Relaxed point defects in LaCo9Ge4 (I4/mcm)

Each is one defect in a periodic cell, named by the atoms that it adds and removes. Nearby atoms may have rearranged, and its site needn't be the most stable one. Unless it was free, the lattice is the bulk crystal's, which may come from another functional.

One interstitial H atom (Co36Ge16HLa4, net moment 52.6 μB), relaxed in r2SCAN with the lattice free:
57
Lattice="-7.9317 0 0 0 -7.9317 0 0 0 11.922" pbc="T T T"
Ge -5.356 -6.533 1.535
Ge -1.373 -5.347 1.535
Ge -6.542 -2.55 1.535
Ge -2.559 -1.364 1.535
Co -3.024 -6.974 2.089
Co -6.983 -4.882 2.089
Co -0.932 -3.015 2.089
Co -4.891 -0.923 2.089
La -7.923 -7.915 2.988
La -3.957 -3.949 2.979
Co -4.893 -6.981 3.87
Co -0.925 -4.884 3.87
Co -6.99 -3.013 3.87
Co -3.022 -0.916 3.87
Ge -2.565 -6.52 4.426
Ge -6.529 -5.342 4.426
Ge -1.386 -2.556 4.426
Ge -5.35 -1.377 4.426
Co -3.957 -7.915 5.957
Co -6.352 -7.419 5.957
Co -0.487 -6.343 5.957
Co -4.451 -5.519 5.957
Co -2.387 -4.442 5.957
Co -7.923 -3.949 5.957
Co -5.528 -3.455 5.957
Co -3.464 -2.378 5.957
Co -7.428 -1.554 5.957
Co -1.563 -0.478 5.957
Ge -2.565 -6.52 7.488
Ge -6.529 -5.342 7.488
Ge -1.386 -2.556 7.488
Ge -5.35 -1.377 7.488
Co -4.893 -6.981 8.044
Co -0.925 -4.884 8.044
Co -6.99 -3.013 8.044
Co -3.022 -0.916 8.044
La -7.923 -7.915 8.926
La -3.957 -3.949 8.935
Co -3.024 -6.974 9.826
Co -6.983 -4.882 9.826
Co -0.932 -3.015 9.826
Co -4.891 -0.923 9.826
Ge -5.356 -6.533 10.379
Ge -1.373 -5.347 10.379
Ge -6.542 -2.55 10.379
Ge -2.559 -1.364 10.379
Co -3.957 -7.915 11.918
Co -1.562 -7.417 11.918
Co -7.426 -6.344 11.918
Co -3.442 -5.576 11.918
Co -5.585 -4.464 11.918
Co -7.923 -3.949 11.918
H -3.957 -3.949 11.918
Co -2.33 -3.433 11.918
Co -4.473 -2.321 11.918
Co -0.489 -1.553 11.918
Co -6.353 -0.48 11.918
